Relaxed structures from a DFT study of gaseous ZnO; name: zinc monoxide

They can include metastable forms and fragments. An ion may have rearranged or come apart. Learned potentials proposed many of the starting structures.

The neutral form of ZnO (1 O and 1 Zn atoms, singlet), relaxed in ωB97X-D3(BJ):
2
pbc="F F F"
Zn 0.588 0.708 0.107
O -0.588 -0.708 -0.107

The cation of ZnO (1 O and 1 Zn atoms, charge +1, doublet), relaxed in ωB97X-D3(BJ):
2
pbc="F F F"
Zn 0.589 0.665 0.117
O -0.589 -0.665 -0.117

The anion of ZnO (1 O and 1 Zn atoms, charge -1, doublet), relaxed in ωB97X-D3(BJ):
2
pbc="F F F"
Zn 0.579 0.653 0.115
O -0.579 -0.653 -0.115
